Relaxed structures from a DFT study of these cases:
- Al in place of one Ru atom in the top plane of the stepped Ru(10-15) surface
- Al in place of one Ru atom 0.8 Å below the stepped Ru(10-15) surface
- Al in place of one Ru atom 2.3 Å below the stepped Ru(10-15) surface
- Al in place of one Ru atom 3.9 Å below the stepped Ru(10-15) surface

They can include metastable forms, forms that only their symmetry keeps from distorting, and reference structures, such as a clean host or a free molecule. Many lattices were held, and may come from another functional. Learned potentials proposed many of the starting structures, and made any amorphous part.

A slab (1 Al and 77 Ru atoms), relaxed in rev-vdW-DF2 with the first 21 atoms held:
78
Lattice="12.5576 0 0 -0.8766 8.0795 0 0 0 23.3" pbc="T T F"
Ru 1.042 0.113 5.5
Ru 0.75 2.806 5.5
Ru 0.458 5.499 5.5
Ru 6.737 2.093 5.634
Ru 6.444 4.787 5.634
Ru 6.152 7.48 5.634
Ru 11.262 1.222 6.303
Ru 10.97 3.915 6.303
Ru 10.678 6.608 6.303
Ru 4.691 0.509 6.437
Ru 4.399 3.202 6.437
Ru 4.107 5.895 6.437
Ru 8.925 2.331 7.106
Ru 8.632 5.024 7.106
Ru 8.34 7.717 7.106
Ru 2.354 1.618 7.24
Ru 2.061 4.311 7.24
Ru 1.769 7.004 7.24
Ru 6.879 0.746 7.909
Ru 6.587 3.439 7.909
Ru 6.295 6.133 7.909
Ru 0.292 0.03 7.945
Ru 0.002 2.724 7.945
Ru -0.291 5.416 7.945
Ru 4.541 1.852 8.669
Ru 4.239 4.547 8.662
Ru 3.955 7.244 8.669
Ru 10.531 1.144 8.794
Ru 10.239 3.836 8.794
Ru 9.947 6.53 8.793
Ru 2.493 0.27 9.493
Ru 2.207 2.965 9.496
Ru 1.913 5.656 9.496
Ru 8.197 2.255 9.613
Ru 7.902 4.946 9.618
Ru 7.613 7.638 9.614
Ru 0.142 1.376 10.252
Ru -0.139 4.073 10.253
Ru -0.438 6.764 10.251
Ru 6.145 0.666 10.443
Ru 5.856 3.355 10.421
Ru 5.561 6.059 10.42
Ru 10.374 2.485 11.098
Ru 10.082 5.183 11.093
Ru 9.791 7.88 11.095
Ru 3.796 1.765 11.23
Ru 3.511 4.467 11.245
Ru 3.21 7.168 11.23
Ru 8.343 0.907 11.902
Ru 8.049 3.601 11.904
Ru 7.756 6.292 11.903
Ru 1.757 0.19 12.028
Ru 1.452 2.884 12.016
Ru 1.162 5.576 12.017
Ru 6.005 2.026 12.702
Ru 5.705 4.707 12.651
Ru 5.422 7.387 12.702
Ru 11.987 1.303 12.813
Ru 11.7 3.999 12.807
Ru 11.399 6.692 12.812
Ru 3.928 0.426 13.549
Ru 3.621 3.119 13.506
Ru 3.333 5.807 13.505
Ru 9.608 2.414 13.667
Ru 9.331 5.103 13.652
Ru 9.028 7.787 13.664
Ru 1.558 1.53 14.24
Ru 1.279 4.226 14.228
Ru 0.969 6.918 14.241
Ru 7.56 0.821 14.37
Ru 7.339 3.499 14.359
Ru 7.042 6.239 14.36
Ru 11.863 2.659 14.955
Ru 11.574 5.339 14.959
Ru 11.281 8.042 14.959
Ru 5.326 1.906 15.124
Ru 4.734 7.362 15.124
Al 5.024 4.633 15.19

A slab (1 Al and 77 Ru atoms), relaxed in rev-vdW-DF2 with the first 21 atoms held:
78
Lattice="12.5576 0 0 -0.8766 8.0795 0 0 0 23.3" pbc="T T F"
Ru 1.042 0.113 5.5
Ru 0.75 2.806 5.5
Ru 0.458 5.499 5.5
Ru 6.737 2.093 5.634
Ru 6.444 4.787 5.634
Ru 6.152 7.48 5.634
Ru 11.262 1.222 6.303
Ru 10.97 3.915 6.303
Ru 10.678 6.608 6.303
Ru 4.691 0.509 6.437
Ru 4.399 3.202 6.437
Ru 4.107 5.895 6.437
Ru 8.925 2.331 7.106
Ru 8.632 5.024 7.106
Ru 8.34 7.717 7.106
Ru 2.354 1.618 7.24
Ru 2.061 4.311 7.24
Ru 1.769 7.004 7.24
Ru 6.879 0.746 7.909
Ru 6.587 3.439 7.909
Ru 6.295 6.133 7.909
Ru 0.292 0.03 7.951
Ru 0.001 2.724 7.951
Ru -0.29 5.416 7.951
Ru 4.532 1.854 8.655
Ru 4.242 4.549 8.659
Ru 3.95 7.239 8.659
Ru 10.53 1.144 8.793
Ru 10.238 3.837 8.793
Ru 9.945 6.529 8.799
Ru 2.494 0.271 9.49
Ru 2.201 2.961 9.492
Ru 1.917 5.657 9.501
Ru 8.192 2.252 9.619
Ru 7.897 4.944 9.604
Ru 7.605 7.639 9.604
Ru 0.145 1.377 10.26
Ru -0.147 4.069 10.261
Ru -0.436 6.764 10.256
Ru 6.137 0.671 10.414
Ru 5.847 3.355 10.412
Ru 5.557 6.051 10.433
Ru 10.372 2.49 11.093
Ru 10.078 5.183 11.094
Ru 9.784 7.872 11.093
Ru 3.798 1.773 11.239
Ru 3.502 4.465 11.228
Ru 3.21 7.161 11.229
Ru 8.339 0.899 11.896
Ru 8.047 3.604 11.896
Ru 7.729 6.289 11.888
Ru 1.757 0.189 12.014
Ru 1.467 2.883 12.017
Ru 1.172 5.576 12.014
Ru 6.001 2.014 12.695
Ru 5.718 4.711 12.666
Ru 5.427 7.396 12.666
Ru 11.975 1.293 12.825
Ru 11.685 4.003 12.829
Ru 11.402 6.69 12.829
Ru 3.926 0.43 13.549
Ru 3.637 3.115 13.55
Ru 3.351 5.81 13.519
Ru 9.369 5.086 13.626
Ru 9.073 7.816 13.627
Ru 9.627 2.407 13.659
Ru 1.57 1.534 14.222
Ru 1.28 4.226 14.227
Ru 1.006 6.914 14.228
Ru 7.562 0.862 14.358
Ru 7.281 3.472 14.358
Al 7.135 6.224 14.531
Ru 11.877 2.653 14.971
Ru 11.612 5.354 14.982
Ru 11.327 8.042 14.979
Ru 5.322 1.938 15.126
Ru 5.069 4.66 15.086
Ru 4.783 7.308 15.086

A slab (1 Al and 77 Ru atoms), relaxed in rev-vdW-DF2 with the first 21 atoms held:
78
Lattice="12.5576 0 0 -0.8766 8.0795 0 0 0 23.3" pbc="T T F"
Ru 1.042 0.113 5.5
Ru 0.75 2.806 5.5
Ru 0.458 5.499 5.5
Ru 6.737 2.093 5.634
Ru 6.444 4.787 5.634
Ru 6.152 7.48 5.634
Ru 11.262 1.222 6.303
Ru 10.97 3.915 6.303
Ru 10.678 6.608 6.303
Ru 4.691 0.509 6.437
Ru 4.399 3.202 6.437
Ru 4.107 5.895 6.437
Ru 8.925 2.331 7.106
Ru 8.632 5.024 7.106
Ru 8.34 7.717 7.106
Ru 2.354 1.618 7.24
Ru 2.061 4.311 7.24
Ru 1.769 7.004 7.24
Ru 6.879 0.746 7.909
Ru 6.587 3.439 7.909
Ru 6.295 6.133 7.909
Ru 0.291 0.027 7.944
Ru -0.002 2.727 7.944
Ru -0.29 5.417 7.951
Ru 4.537 1.854 8.661
Ru 4.244 4.548 8.661
Ru 3.953 7.24 8.663
Ru 10.536 1.143 8.816
Ru 10.24 3.837 8.786
Ru 9.948 6.53 8.786
Ru 2.497 0.271 9.493
Ru 2.204 2.964 9.493
Ru 1.916 5.658 9.493
Ru 8.187 2.252 9.613
Ru 7.895 4.943 9.607
Ru 7.604 7.64 9.613
Ru 0.153 1.379 10.22
Ru -0.143 4.066 10.248
Ru -0.437 6.768 10.247
Ru 6.152 0.666 10.434
Ru 5.852 3.362 10.427
Ru 5.554 6.05 10.428
Ru 10.361 2.493 11.072
Ru 10.075 5.183 11.079
Ru 9.778 7.868 11.072
Ru 3.794 1.772 11.242
Ru 3.502 4.457 11.234
Ru 3.206 7.17 11.234
Ru 8.356 0.908 11.905
Ru 8.056 3.591 11.907
Ru 7.757 6.299 11.906
Ru 1.765 0.173 12.023
Ru 1.469 2.903 12.025
Ru 1.163 5.575 12.016
Ru 6.009 2.016 12.694
Ru 5.715 4.708 12.697
Ru 5.422 7.4 12.693
Al 11.965 1.301 12.76
Ru 11.694 4.042 12.809
Ru 11.412 6.646 12.808
Ru 3.915 0.428 13.55
Ru 3.627 3.116 13.548
Ru 3.34 5.81 13.536
Ru 9.36 5.105 13.624
Ru 9.61 2.425 13.714
Ru 9.031 7.775 13.712
Ru 1.545 1.532 14.221
Ru 1.279 4.239 14.228
Ru 0.989 6.906 14.227
Ru 7.565 0.82 14.364
Ru 7.276 3.504 14.364
Ru 6.982 6.219 14.362
Ru 11.802 2.644 14.926
Ru 11.221 8.037 14.924
Ru 11.599 5.35 14.993
Ru 5.322 1.939 15.113
Ru 5.034 4.633 15.114
Ru 4.738 7.326 15.111

A slab (1 Al and 77 Ru atoms), relaxed in rev-vdW-DF2 with the first 21 atoms held:
78
Lattice="12.5576 0 0 -0.8766 8.0795 0 0 0 23.3" pbc="T T F"
Ru 1.042 0.113 5.5
Ru 0.75 2.806 5.5
Ru 0.458 5.499 5.5
Ru 6.737 2.093 5.634
Ru 6.444 4.787 5.634
Ru 6.152 7.48 5.634
Ru 11.262 1.222 6.303
Ru 10.97 3.915 6.303
Ru 10.678 6.608 6.303
Ru 4.691 0.509 6.437
Ru 4.399 3.202 6.437
Ru 4.107 5.895 6.437
Ru 8.925 2.331 7.106
Ru 8.632 5.024 7.106
Ru 8.34 7.717 7.106
Ru 2.354 1.618 7.24
Ru 2.061 4.311 7.24
Ru 1.769 7.004 7.24
Ru 6.879 0.746 7.909
Ru 6.587 3.439 7.909
Ru 6.295 6.133 7.909
Ru -0.005 2.729 7.946
Ru -0.296 5.412 7.946
Ru 0.295 0.029 7.952
Ru 4.229 4.547 8.637
Ru 4.535 1.856 8.658
Ru 3.951 7.238 8.659
Ru 10.523 1.143 8.794
Ru 10.239 3.835 8.798
Ru 9.945 6.531 8.794
Ru 2.493 0.271 9.491
Ru 2.195 2.971 9.476
Ru 1.902 5.648 9.477
Ru 8.185 2.262 9.621
Ru 7.897 4.944 9.616
Ru 7.605 7.628 9.621
Ru 0.141 1.373 10.252
Ru -0.141 4.072 10.253
Ru -0.438 6.765 10.25
Ru 6.137 0.665 10.435
Ru 5.866 3.348 10.427
Ru 5.571 6.067 10.426
Ru 10.371 2.486 11.09
Ru 10.078 5.182 11.092
Ru 9.787 7.876 11.093
Ru 3.807 1.736 11.235
Ru 3.213 7.202 11.235
Al 3.517 4.47 11.257
Ru 8.34 0.904 11.909
Ru 8.054 3.603 11.906
Ru 7.762 6.288 11.903
Ru 1.755 0.19 12.016
Ru 1.445 2.885 12.023
Ru 1.153 5.569 12.024
Ru 6.012 2.018 12.704
Ru 5.716 4.707 12.727
Ru 5.428 7.398 12.704
Ru 11.993 1.31 12.814
Ru 11.69 3.995 12.826
Ru 11.409 6.683 12.816
Ru 3.929 0.426 13.539
Ru 9.636 2.404 13.644
Ru 3.646 3.121 13.584
Ru 9.342 5.105 13.647
Ru 3.354 5.813 13.582
Ru 9.058 7.797 13.644
Ru 1.569 1.541 14.229
Ru 1.27 4.223 14.238
Ru 0.988 6.906 14.231
Ru 7.559 0.821 14.372
Ru 7.293 3.511 14.37
Ru 6.999 6.212 14.368
Ru 11.885 2.65 14.975
Ru 11.592 5.352 14.975
Ru 11.292 8.041 14.965
Ru 5.33 1.937 15.122
Ru 5.046 4.634 15.122
Ru 4.744 7.326 15.122
